Relaxed point defects in KSc3S5 (Pnma)

Each is one defect in a periodic cell, named by the atoms that it adds and removes. Nearby atoms may have rearranged, and its site needn't be the most stable one. Unless it was free, the lattice is the bulk crystal's, which may come from another functional.

One S vacancy (K12S59Sc36, charge +2), relaxed in r2SCAN:
107
Lattice="0 0 -11.189 0 -11.2157 0 -19.8344 0 0" pbc="T T T"
Sc -5.947 -10.282 -10.824
S -3.392 -10.281 -10.774
Sc -5.935 -6.545 -10.828
S -3.386 -6.542 -10.772
Sc -5.935 -2.804 -10.828
S -3.386 -2.805 -10.771
S -8.555 -10.281 -10.672
S -8.541 -6.559 -10.664
S -8.541 -2.788 -10.665
Sc -10.969 -10.281 -9.937
Sc -10.92 -6.533 -9.926
Sc -10.92 -2.809 -9.928
S -13.576 -10.279 -9.709
S -13.552 -6.495 -9.61
S -13.551 -2.848 -9.609
K -17.948 -10.281 -9.402
K -17.954 -6.552 -9.424
K -17.956 -2.794 -9.425
S -5.937 -4.674 -9.153
S -5.934 -8.412 -9.149
Sc -3.387 -8.413 -9.061
Sc -3.39 -4.674 -9.059
S -5.934 -0.936 -9.149
Sc -3.388 -0.933 -9.061
S -0.842 -8.41 -8.606
S -0.839 -4.674 -8.609
S -0.843 -0.938 -8.607
S -10.785 -8.415 -8.183
S -10.765 -4.671 -8.175
S -10.785 -0.93 -8.181
Sc -13.289 -8.424 -7.662
Sc -13.289 -0.924 -7.661
S -15.831 -8.406 -7.649
S -15.824 -4.672 -7.631
Sc -13.274 -4.674 -7.647
S -15.831 -0.939 -7.648
K -7.973 -10.282 -7.401
K -7.957 -6.54 -7.388
K -7.958 -2.805 -7.389
S -3.638 -10.281 -7.133
S -3.634 -6.542 -7.132
S -3.635 -2.807 -7.132
Sc -1.059 -10.282 -6.871
Sc -1.058 -6.536 -6.866
Sc -1.059 -2.812 -6.866
S -18.45 -10.281 -6.121
S -18.434 -6.538 -6.118
S -18.435 -2.81 -6.117
Sc -15.903 -10.279 -5.977
S -13.311 -10.281 -5.959
S -13.305 -6.552 -5.976
Sc -15.881 -6.54 -5.958
Sc -15.883 -2.804 -5.958
S -13.305 -2.795 -5.975
S -6.549 -8.413 -5.176
Sc -3.99 -8.411 -5.238
S -6.536 -4.672 -5.175
Sc -3.973 -4.675 -5.23
S -6.549 -0.933 -5.177
Sc -3.99 -0.938 -5.239
S -1.4 -8.409 -5.074
S -1.382 -4.673 -5.066
S -1.4 -0.939 -5.075
Sc -18.841 -8.379 -4.383
Sc -18.842 -0.968 -4.383
Sc -18.803 -4.675 -4.322
S -16.183 -4.674 -4.056
S -16.186 -8.468 -4.026
K -11.585 -8.35 -3.956
K -11.581 -0.998 -3.96
S -16.189 -0.878 -4.026
K -11.783 -4.674 -3.786
S -3.999 -10.282 -3.559
S -3.994 -6.545 -3.552
S -3.995 -2.803 -3.552
Sc -6.531 -10.281 -3.468
Sc -6.529 -6.54 -3.467
Sc -6.531 -2.805 -3.466
S -9.091 -10.281 -3.009
S -9.077 -6.535 -3.002
S -9.078 -2.813 -3.002
S -19.105 -10.28 -2.589
S -18.956 -6.558 -2.574
S -18.957 -2.789 -2.576
Sc -16.738 -10.28 -2.218
Sc -16.437 -6.546 -2.146
Sc -16.438 -2.801 -2.147
S -13.872 -6.586 -2.04
S -13.872 -2.755 -2.037
K -1.976 -8.404 -1.793
K -1.93 -4.674 -1.788
K -1.976 -0.942 -1.793
S -6.305 -8.414 -1.536
S -6.293 -4.674 -1.533
S -6.306 -0.933 -1.536
Sc -8.873 -8.415 -1.263
Sc -8.863 -4.674 -1.254
Sc -8.874 -0.932 -1.263
S -11.382 -8.446 -0.569
S -11.382 -0.899 -0.57
S -16.331 -8.501 -0.488
S -11.305 -4.672 -0.509
S -16.332 -0.846 -0.489
S -16.413 -4.674 -0.428
Sc -13.859 -4.672 -0.405
Sc -13.846 -8.201 -0.149
Sc -13.847 -1.141 -0.144

One S vacancy (K12S59Sc36, charge +1, atomic moments summing to 0.6 μB), relaxed in r2SCAN:
107
Lattice="0 0 -11.189 0 -11.2157 0 -19.8344 0 0" pbc="T T T"
Sc -5.959 -10.282 -10.828
S -3.399 -10.281 -10.773
Sc -5.947 -6.545 -10.83
S -3.393 -6.541 -10.77
Sc -5.947 -2.805 -10.83
S -3.393 -2.804 -10.771
S -8.549 -10.281 -10.674
S -8.534 -6.557 -10.668
S -8.535 -2.79 -10.668
Sc -10.98 -10.282 -9.938
Sc -10.93 -6.539 -9.922
Sc -10.93 -2.806 -9.923
S -13.566 -10.281 -9.681
S -13.543 -6.498 -9.597
S -13.544 -2.851 -9.598
K -17.917 -10.28 -9.395
K -17.92 -6.552 -9.415
K -17.921 -2.794 -9.417
S -5.936 -4.674 -9.151
S -5.934 -8.412 -9.149
Sc -3.386 -8.413 -9.058
Sc -3.388 -4.672 -9.057
S -5.934 -0.936 -9.149
Sc -3.387 -0.933 -9.057
S -0.849 -8.41 -8.605
S -0.845 -4.673 -8.607
S -0.849 -0.938 -8.606
S -10.761 -8.418 -8.191
S -10.749 -4.672 -8.183
S -10.762 -0.929 -8.19
S -15.843 -8.406 -7.651
Sc -13.296 -8.433 -7.72
Sc -13.28 -4.672 -7.675
S -15.844 -0.938 -7.652
Sc -13.298 -0.916 -7.723
S -15.831 -4.672 -7.631
K -7.997 -10.281 -7.399
K -7.983 -6.542 -7.387
K -7.984 -2.805 -7.388
S -3.639 -10.281 -7.133
S -3.633 -6.541 -7.132
S -3.634 -2.807 -7.131
Sc -1.049 -10.282 -6.867
Sc -1.046 -6.536 -6.862
Sc -1.047 -2.811 -6.862
S -18.453 -10.281 -6.123
S -18.434 -6.537 -6.12
S -18.435 -2.809 -6.121
Sc -15.874 -10.279 -5.975
S -13.314 -10.283 -5.959
S -13.308 -6.558 -5.974
Sc -15.85 -6.542 -5.954
Sc -15.852 -2.801 -5.956
S -13.308 -2.792 -5.973
S -6.54 -8.412 -5.177
Sc -3.982 -8.411 -5.24
S -6.529 -4.672 -5.176
Sc -3.966 -4.675 -5.231
S -6.541 -0.933 -5.178
Sc -3.982 -0.938 -5.24
S -1.401 -8.408 -5.077
S -1.384 -4.673 -5.069
S -1.401 -0.939 -5.077
Sc -18.828 -8.377 -4.385
Sc -18.827 -0.969 -4.385
Sc -18.788 -4.673 -4.327
S -16.185 -4.672 -4.053
S -16.192 -8.47 -4.025
K -11.626 -1.001 -3.957
S -16.195 -0.877 -4.026
K -11.638 -8.349 -3.945
K -11.862 -4.673 -3.775
S -3.996 -10.282 -3.56
S -3.992 -6.545 -3.553
S -3.992 -2.804 -3.553
Sc -6.534 -10.281 -3.466
Sc -6.532 -6.541 -3.465
Sc -6.532 -2.805 -3.465
S -9.081 -10.281 -3.011
S -9.07 -6.536 -3.004
S -9.07 -2.813 -3.002
S -19.101 -10.28 -2.596
S -18.961 -6.555 -2.588
S -18.962 -2.791 -2.587
Sc -16.723 -10.279 -2.204
Sc -16.42 -6.547 -2.142
Sc -16.42 -2.798 -2.145
S -13.879 -6.59 -2.031
S -13.878 -2.758 -2.033
K -1.958 -8.403 -1.796
K -1.911 -4.672 -1.788
K -1.959 -0.943 -1.796
S -6.302 -8.414 -1.539
S -6.291 -4.674 -1.535
S -6.302 -0.934 -1.538
Sc -8.887 -8.414 -1.259
Sc -8.876 -4.675 -1.253
Sc -8.886 -0.932 -1.26
S -11.37 -8.442 -0.569
S -11.369 -0.904 -0.572
S -16.363 -8.49 -0.476
S -11.301 -4.673 -0.509
S -16.355 -0.853 -0.481
S -16.426 -4.672 -0.422
Sc -13.867 -4.667 -0.365
Sc -13.861 -8.219 -0.138
Sc -13.856 -1.122 -0.14

One Sc vacancy (K12S60Sc35, charge -3), relaxed in r2SCAN:
107
Lattice="0 0 -11.189 0 -11.2157 0 -19.8344 0 0" pbc="T T T"
Sc -5.973 -10.283 -10.838
S -3.405 -10.279 -10.779
Sc -5.971 -6.545 -10.843
S -3.404 -6.541 -10.782
Sc -5.971 -2.803 -10.844
S -3.404 -2.804 -10.781
S -8.53 -10.28 -10.709
S -8.524 -6.538 -10.712
S -8.524 -2.807 -10.713
Sc -10.981 -6.54 -9.96
Sc -10.982 -2.804 -9.96
Sc -10.977 -10.28 -9.94
S -13.536 -10.28 -9.658
S -13.517 -6.529 -9.657
S -13.517 -2.815 -9.657
K -17.79 -6.561 -9.34
K -17.785 -2.784 -9.338
K -17.607 -10.281 -9.181
S -5.948 -8.412 -9.158
S -5.945 -4.673 -9.16
S -5.948 -0.936 -9.157
Sc -3.381 -8.411 -9.054
Sc -3.383 -4.673 -9.059
Sc -3.381 -0.932 -9.054
S -0.872 -8.412 -8.62
S -0.867 -4.672 -8.623
S -0.872 -0.936 -8.621
S -10.692 -8.384 -8.258
S -10.693 -0.961 -8.257
S -10.729 -4.672 -8.215
Sc -13.308 -4.672 -7.701
Sc -13.321 -8.48 -7.634
S -15.768 -8.335 -7.646
S -15.809 -4.673 -7.568
S -15.768 -1.011 -7.644
Sc -13.322 -0.864 -7.633
K -8.092 -10.28 -7.385
K -8.054 -6.543 -7.409
K -8.055 -2.802 -7.409
S -3.649 -10.281 -7.136
S -3.652 -6.541 -7.14
S -3.651 -2.806 -7.141
Sc -1.022 -6.55 -6.859
Sc -1.021 -2.796 -6.858
Sc -0.982 -10.282 -6.826
S -18.478 -10.28 -6.123
S -18.459 -6.531 -6.131
S -18.459 -2.814 -6.13
S -12.896 -10.28 -6.046
Sc -15.826 -6.644 -5.956
S -13.239 -6.531 -5.986
S -13.239 -2.814 -5.985
Sc -15.825 -2.701 -5.954
S -6.535 -8.41 -5.189
Sc -3.947 -8.417 -5.242
S -6.539 -4.672 -5.194
Sc -3.958 -4.674 -5.241
S -6.535 -0.933 -5.19
Sc -3.946 -0.932 -5.243
S -1.417 -8.393 -5.075
S -1.416 -4.673 -5.094
S -1.417 -0.953 -5.075
Sc -18.742 -8.45 -4.386
Sc -18.741 -0.895 -4.386
Sc -18.79 -4.673 -4.33
S -16.251 -8.341 -3.974
S -16.25 -4.673 -4.018
S -16.25 -1.004 -3.974
K -11.93 -8.415 -3.781
K -11.92 -4.673 -3.768
K -11.937 -0.93 -3.779
S -4.002 -6.541 -3.554
S -4.003 -2.807 -3.554
Sc -6.544 -10.279 -3.475
S -3.996 -10.282 -3.549
Sc -6.546 -6.542 -3.477
Sc -6.547 -2.802 -3.477
S -9.075 -6.543 -3.051
S -9.075 -2.803 -3.05
S -9.069 -10.28 -3.043
S -19.027 -10.279 -2.598
S -19.068 -6.541 -2.595
S -19.07 -2.804 -2.595
Sc -16.456 -10.28 -2.222
Sc -16.509 -6.561 -2.143
Sc -16.512 -2.785 -2.143
S -13.918 -10.279 -2.018
S -13.938 -6.537 -2.011
S -13.939 -2.808 -2.01
K -1.852 -8.412 -1.798
K -1.878 -4.674 -1.801
K -1.852 -0.934 -1.798
S -6.296 -8.411 -1.553
S -6.292 -4.673 -1.556
S -6.296 -0.935 -1.553
Sc -8.912 -8.41 -1.286
Sc -8.908 -4.673 -1.285
Sc -8.913 -0.935 -1.286
S -11.318 -8.413 -0.557
S -11.306 -4.672 -0.572
S -11.318 -0.932 -0.557
S -16.479 -8.436 -0.408
S -16.482 -4.673 -0.385
S -16.48 -0.909 -0.41
Sc -13.94 -8.406 -0.333
Sc -13.934 -4.673 -0.329
Sc -13.942 -0.938 -0.333

One Sc vacancy (K12S60Sc35, charge -2, atomic moments summing to 0.6 μB), loosely relaxed in r2SCAN:
107
Lattice="0 0 -11.189 0 -11.2157 0 -19.8344 0 0" pbc="T T T"
Sc -5.965 -10.283 -10.842
S -3.401 -10.28 -10.779
Sc -5.962 -6.545 -10.844
S -3.399 -6.542 -10.779
Sc -5.963 -2.805 -10.845
S -3.4 -2.802 -10.779
S -8.533 -10.281 -10.697
S -8.527 -6.541 -10.698
S -8.527 -2.806 -10.699
Sc -10.972 -6.541 -9.959
Sc -10.972 -2.805 -9.959
Sc -10.973 -10.282 -9.948
S -13.551 -10.282 -9.659
S -13.528 -6.539 -9.648
S -13.526 -2.808 -9.648
K -17.881 -6.545 -9.372
K -17.881 -2.798 -9.371
K -17.663 -10.279 -9.217
S -5.939 -8.413 -9.162
S -5.939 -4.674 -9.162
S -5.94 -0.936 -9.162
Sc -3.375 -8.414 -9.055
Sc -3.381 -4.672 -9.059
Sc -3.376 -0.93 -9.055
S -0.857 -8.408 -8.611
S -0.859 -4.671 -8.614
S -0.858 -0.938 -8.611
S -10.721 -8.395 -8.238
S -10.745 -4.674 -8.212
S -10.717 -0.953 -8.238
Sc -13.313 -8.448 -7.671
S -15.788 -8.286 -7.654
Sc -13.297 -4.672 -7.707
S -15.784 -1.053 -7.65
Sc -13.308 -0.9 -7.672
S -15.823 -4.669 -7.598
K -8.048 -10.281 -7.399
K -8.031 -6.543 -7.406
K -8.03 -2.804 -7.407
S -3.631 -10.28 -7.135
S -3.643 -6.541 -7.14
S -3.642 -2.804 -7.14
Sc -1.027 -6.547 -6.853
Sc -1.026 -2.797 -6.852
Sc -0.972 -10.281 -6.828
S -18.439 -10.278 -6.136
S -13.059 -10.283 -6.058
S -18.449 -6.523 -6.128
S -18.448 -2.821 -6.126
S -13.263 -6.53 -5.986
S -13.262 -2.817 -5.985
Sc -15.845 -6.587 -5.889
Sc -15.845 -2.757 -5.884
S -6.531 -8.411 -5.188
Sc -3.946 -8.416 -5.244
S -6.536 -4.672 -5.191
Sc -3.962 -4.674 -5.243
S -6.531 -0.933 -5.188
Sc -3.946 -0.931 -5.244
S -1.402 -8.396 -5.075
S -1.412 -4.672 -5.086
S -1.403 -0.948 -5.075
Sc -18.741 -8.446 -4.392
Sc -18.742 -0.895 -4.394
Sc -18.809 -4.673 -4.326
S -16.236 -8.338 -3.989
S -16.241 -4.672 -4.015
S -16.236 -1.008 -3.986
K -11.908 -8.413 -3.786
K -11.887 -4.673 -3.767
K -11.914 -0.933 -3.784
S -3.993 -10.281 -3.555
S -3.999 -6.541 -3.558
S -3.999 -2.806 -3.558
Sc -6.54 -10.28 -3.475
Sc -6.543 -6.542 -3.476
Sc -6.543 -2.802 -3.477
S -9.075 -10.281 -3.03
S -9.078 -6.544 -3.033
S -9.078 -2.803 -3.032
S -18.996 -10.28 -2.61
S -19.051 -6.545 -2.598
S -19.051 -2.798 -2.6
Sc -16.445 -10.279 -2.22
Sc -16.507 -6.567 -2.132
Sc -16.511 -2.78 -2.13
S -13.906 -10.28 -2.036
S -13.934 -6.535 -2.013
S -13.937 -2.81 -2.012
K -1.863 -8.414 -1.804
K -1.892 -4.672 -1.8
K -1.862 -0.931 -1.804
S -6.298 -8.411 -1.552
S -6.294 -4.673 -1.553
S -6.299 -0.936 -1.553
Sc -8.902 -8.411 -1.277
Sc -8.9 -4.674 -1.275
Sc -8.903 -0.936 -1.278
S -11.312 -4.673 -0.555
S -11.32 -8.414 -0.547
S -11.32 -0.934 -0.547
S -16.464 -8.436 -0.408
Sc -13.924 -8.413 -0.351
S -16.472 -4.673 -0.386
S -16.466 -0.905 -0.408
Sc -13.926 -0.931 -0.351
Sc -13.927 -4.673 -0.337

One interstitial K atom (K13S60Sc36, charge +1), loosely relaxed in r2SCAN:
109
Lattice="0 0 -11.189 0 -11.2157 0 -19.8344 0 0" pbc="T T T"
Sc -5.957 -10.285 -10.881
K -0.153 -10.282 -10.943
Sc -5.958 -6.542 -10.871
Sc -5.956 -2.812 -10.87
S -3.335 -10.284 -10.832
S -3.381 -6.548 -10.82
S -3.378 -2.804 -10.818
S -8.525 -10.282 -10.684
S -8.53 -6.545 -10.682
S -8.527 -2.805 -10.683
Sc -10.96 -10.282 -9.931
Sc -10.959 -6.54 -9.929
Sc -10.956 -2.805 -9.934
S -13.566 -10.28 -9.614
S -13.551 -6.548 -9.617
S -13.546 -2.797 -9.613
K -17.872 -6.521 -9.318
K -17.87 -2.824 -9.319
K -17.301 -10.281 -9.213
S -5.911 -8.423 -9.194
S -5.915 -4.677 -9.185
S -5.912 -0.93 -9.193
Sc -3.38 -8.397 -9.094
Sc -3.367 -4.676 -9.109
Sc -3.383 -0.953 -9.093
S -0.812 -8.393 -8.614
S -0.828 -4.674 -8.624
S -0.815 -0.961 -8.619
S -10.738 -8.415 -8.181
S -10.75 -4.67 -8.182
S -10.742 -0.934 -8.181
Sc -13.248 -8.404 -7.671
Sc -13.27 -4.677 -7.692
Sc -13.252 -0.939 -7.669
S -15.816 -4.673 -7.57
S -15.78 -8.383 -7.516
S -15.783 -0.963 -7.517
K -8.023 -10.283 -7.414
K -8.026 -6.542 -7.418
K -8.026 -2.806 -7.418
S -3.606 -10.284 -7.194
S -3.62 -6.545 -7.188
S -3.619 -2.808 -7.189
Sc -1.002 -10.286 -6.865
Sc -1.027 -6.516 -6.855
Sc -1.026 -2.834 -6.854
S -18.416 -10.281 -6.107
S -18.434 -6.525 -6.102
S -18.432 -2.824 -6.1
S -13.258 -10.279 -5.959
S -13.267 -6.533 -5.962
S -13.263 -2.817 -5.967
Sc -15.831 -6.516 -5.874
Sc -15.828 -2.826 -5.873
Sc -15.815 -10.281 -5.847
Sc -4.015 -8.412 -5.319
Sc -4.015 -4.677 -5.305
Sc -4.014 -0.941 -5.318
S -6.572 -8.41 -5.227
S -6.575 -4.676 -5.229
S -6.571 -0.938 -5.226
S -1.411 -8.412 -5.119
S -1.419 -4.675 -5.082
S -1.411 -0.939 -5.117
Sc -18.821 -8.384 -4.358
Sc -18.822 -0.962 -4.358
Sc -18.829 -4.675 -4.317
S -16.232 -8.406 -4.003
S -16.235 -4.672 -3.992
S -16.234 -0.941 -4.001
K -11.824 -8.407 -3.771
K -11.825 -4.673 -3.772
K -11.827 -0.938 -3.772
S -4.032 -10.283 -3.64
S -4.039 -6.536 -3.635
S -4.039 -2.817 -3.635
Sc -6.577 -10.282 -3.516
Sc -6.581 -6.54 -3.51
Sc -6.581 -2.81 -3.512
S -9.096 -10.284 -3.021
S -9.101 -6.546 -3.022
S -9.101 -2.803 -3.021
S -19.03 -10.28 -2.641
S -19.035 -6.553 -2.57
S -19.035 -2.795 -2.573
Sc -16.469 -10.28 -2.117
Sc -16.497 -6.541 -2.082
Sc -16.498 -2.807 -2.079
S -13.939 -10.279 -2.006
K -2.146 -8.331 -1.985
S -13.949 -6.542 -2.005
S -13.95 -2.802 -2.005
K -2.15 -1.02 -1.983
K -1.925 -4.675 -1.817
S -6.297 -8.416 -1.581
S -6.301 -4.675 -1.577
S -6.299 -0.937 -1.582
Sc -8.894 -8.412 -1.272
Sc -8.894 -4.675 -1.271
Sc -8.896 -0.938 -1.27
S -11.328 -8.414 -0.517
S -11.325 -4.674 -0.519
S -11.329 -0.933 -0.517
S -16.506 -8.424 -0.378
S -16.477 -4.675 -0.371
S -16.505 -0.92 -0.378
Sc -13.898 -8.404 -0.329
Sc -13.901 -4.671 -0.323
Sc -13.899 -0.939 -0.329

One interstitial Sc atom (K12S60Sc37, charge +3), loosely relaxed in r2SCAN:
109
Lattice="0 0 -11.189 0 -11.2157 0 -19.8344 0 0" pbc="T T T"
Sc -5.788 -10.358 -10.941
Sc -5.788 -6.471 -10.941
Sc -5.857 -2.808 -10.889
S -3.307 -10.262 -10.8
S -3.307 -6.564 -10.8
S -3.323 -2.806 -10.808
S -8.493 -10.268 -10.692
S -8.492 -6.56 -10.692
S -8.495 -2.806 -10.745
Sc -11.026 -10.387 -10.006
Sc -11.023 -6.439 -10.007
Sc -10.936 -2.805 -9.979
S -13.517 -10.263 -9.608
S -13.515 -6.563 -9.607
S -13.518 -2.804 -9.64
K -17.93 -10.287 -9.401
K -17.93 -6.538 -9.402
K -17.936 -2.805 -9.399
Sc -8.219 -8.414 -9.195
S -5.839 -8.414 -9.183
S -5.874 -4.696 -9.235
S -5.874 -0.919 -9.237
Sc -3.209 -8.413 -9.052
Sc -3.315 -4.667 -9.08
Sc -3.315 -0.946 -9.08
S -0.765 -8.414 -8.614
S -0.806 -4.676 -8.624
S -0.807 -0.938 -8.623
S -10.492 -8.412 -8.207
S -10.752 -4.648 -8.237
S -10.752 -0.964 -8.237
Sc -13.369 -8.415 -7.684
Sc -13.3 -4.655 -7.708
Sc -13.299 -0.956 -7.709
S -15.813 -8.412 -7.606
S -15.811 -4.685 -7.625
S -15.811 -0.925 -7.625
K -7.777 -2.805 -7.523
S -3.592 -10.272 -7.179
S -3.594 -6.556 -7.179
S -3.611 -2.806 -7.172
Sc -0.993 -10.297 -6.856
Sc -0.995 -6.532 -6.857
Sc -1.003 -2.807 -6.874
K -9.099 -10.576 -6.146
S -18.4 -10.279 -6.128
S -18.402 -6.547 -6.129
K -9.093 -6.249 -6.148
S -18.413 -2.806 -6.131
S -13.221 -10.277 -6.008
S -13.222 -6.55 -6.01
S -13.271 -2.805 -6
Sc -15.854 -10.299 -5.914
Sc -15.856 -6.526 -5.913
Sc -15.862 -2.805 -5.948
S -6.564 -8.414 -5.256
Sc -3.943 -8.413 -5.293
Sc -3.916 -4.68 -5.277
Sc -3.917 -0.933 -5.277
S -6.495 -4.683 -5.228
S -6.496 -0.925 -5.229
S -1.371 -8.414 -5.097
S -1.364 -4.673 -5.09
S -1.364 -0.94 -5.091
Sc -18.766 -4.676 -4.35
Sc -18.766 -0.935 -4.351
Sc -18.772 -8.412 -4.349
S -16.17 -8.414 -4.038
S -16.167 -4.669 -4.042
S -16.168 -0.941 -4.042
K -12.075 -8.413 -3.686
K -12.033 -4.649 -3.722
K -12.035 -0.962 -3.721
S -3.966 -10.272 -3.588
S -3.965 -6.556 -3.587
Sc -6.473 -2.804 -3.552
S -3.966 -2.807 -3.586
Sc -6.461 -10.266 -3.522
Sc -6.46 -6.559 -3.524
S -9.081 -2.806 -3.093
S -9.1 -10.301 -3.042
S -9.099 -6.527 -3.042
S -18.982 -10.282 -2.602
S -18.983 -6.544 -2.601
S -18.982 -2.805 -2.606
Sc -16.479 -10.28 -2.116
Sc -16.48 -6.546 -2.117
Sc -16.485 -2.805 -2.12
S -13.927 -10.29 -1.978
S -13.928 -6.535 -1.977
S -13.927 -2.805 -1.98
K -1.83 -8.414 -1.827
K -1.834 -4.674 -1.803
K -1.836 -0.938 -1.805
S -6.314 -8.413 -1.582
S -6.297 -4.682 -1.592
S -6.296 -0.932 -1.592
Sc -8.916 -8.415 -1.429
Sc -8.878 -4.604 -1.352
Sc -8.877 -1.008 -1.352
S -11.295 -4.667 -0.565
S -11.294 -0.944 -0.565
S -11.293 -8.413 -0.493
S -16.462 -8.413 -0.395
S -16.473 -4.675 -0.397
S -16.472 -0.937 -0.396
Sc -13.929 -8.412 -0.326
Sc -13.954 -4.662 -0.314
Sc -13.953 -0.946 -0.315

One interstitial Sc atom (K12S60Sc37, charge +2, atomic moments summing to 0.6 μB), loosely relaxed in r2SCAN:
109
Lattice="0 0 -11.189 0 -11.2157 0 -19.8344 0 0" pbc="T T T"
Sc -5.837 -10.332 -10.921
Sc -5.81 -6.478 -10.929
Sc -5.871 -2.798 -10.895
S -3.32 -10.268 -10.812
S -3.316 -6.558 -10.805
S -3.329 -2.806 -10.811
S -8.49 -10.286 -10.718
S -8.495 -6.562 -10.684
S -8.495 -2.806 -10.733
Sc -10.972 -10.353 -9.998
Sc -11.019 -6.456 -10.005
Sc -10.942 -2.797 -9.99
S -13.522 -10.273 -9.616
S -13.519 -6.56 -9.608
S -13.525 -2.807 -9.637
K -17.907 -10.287 -9.392
K -17.913 -6.545 -9.39
K -17.921 -2.803 -9.394
Sc -8.248 -8.444 -9.181
S -5.84 -8.403 -9.175
S -5.872 -4.686 -9.234
S -5.878 -0.921 -9.23
Sc -3.24 -8.419 -9.069
Sc -3.319 -4.666 -9.083
Sc -3.323 -0.937 -9.095
S -0.778 -8.416 -8.613
S -0.806 -4.677 -8.616
S -0.808 -0.936 -8.618
S -10.549 -8.389 -8.19
S -10.758 -4.643 -8.247
S -10.746 -0.971 -8.239
Sc -13.314 -8.434 -7.71
Sc -13.293 -4.661 -7.708
Sc -13.288 -0.951 -7.719
S -15.795 -8.418 -7.607
S -15.811 -4.685 -7.62
S -15.809 -0.928 -7.618
K -7.799 -2.805 -7.526
S -3.589 -10.273 -7.184
S -3.586 -6.552 -7.18
S -3.608 -2.804 -7.177
Sc -0.994 -10.293 -6.856
Sc -0.995 -6.534 -6.854
Sc -1.005 -2.805 -6.871
K -9.1 -6.261 -6.161
K -9.112 -10.564 -6.148
S -18.398 -10.283 -6.131
S -18.398 -6.549 -6.131
S -18.411 -2.807 -6.135
S -13.215 -10.284 -6.005
S -13.222 -6.55 -6.01
S -13.273 -2.804 -6
Sc -15.84 -10.293 -5.92
Sc -15.835 -6.54 -5.921
Sc -15.854 -2.807 -5.943
Sc -3.947 -8.413 -5.3
Sc -3.923 -4.675 -5.284
Sc -3.923 -0.933 -5.284
S -6.562 -8.414 -5.25
S -6.498 -4.682 -5.223
S -6.497 -0.923 -5.227
S -1.371 -8.414 -5.096
S -1.363 -4.672 -5.091
S -1.363 -0.938 -5.091
Sc -18.769 -8.415 -4.358
Sc -18.761 -4.676 -4.358
Sc -18.764 -0.94 -4.356
S -16.171 -8.415 -4.038
S -16.172 -4.675 -4.044
S -16.171 -0.94 -4.042
K -12.072 -8.412 -3.689
K -12.028 -4.649 -3.719
K -12.021 -0.97 -3.71
S -3.961 -10.273 -3.599
S -3.965 -6.553 -3.596
S -3.962 -2.806 -3.596
Sc -6.464 -10.267 -3.508
Sc -6.467 -6.554 -3.519
Sc -6.483 -2.793 -3.536
S -9.077 -2.802 -3.073
S -9.097 -10.295 -3.038
S -9.096 -6.53 -3.036
S -18.979 -10.285 -2.612
S -18.98 -6.545 -2.612
S -18.984 -2.806 -2.613
Sc -16.472 -10.286 -2.11
Sc -16.474 -6.548 -2.115
Sc -16.478 -2.803 -2.117
S -13.927 -10.287 -1.985
S -13.929 -6.539 -1.976
S -13.935 -2.813 -1.983
K -1.84 -8.416 -1.831
K -1.843 -4.672 -1.814
K -1.849 -0.937 -1.811
S -6.307 -8.411 -1.586
S -6.297 -4.683 -1.59
S -6.281 -0.94 -1.602
Sc -8.911 -8.412 -1.407
Sc -8.881 -4.597 -1.343
Sc -8.882 -0.974 -1.31
S -11.299 -4.673 -0.565
S -11.316 -0.956 -0.572
S -11.299 -8.409 -0.511
S -16.46 -8.415 -0.396
S -16.472 -4.676 -0.396
S -16.465 -0.939 -0.4
Sc -13.916 -8.42 -0.316
Sc -13.945 -4.662 -0.315
Sc -13.913 -0.933 -0.305
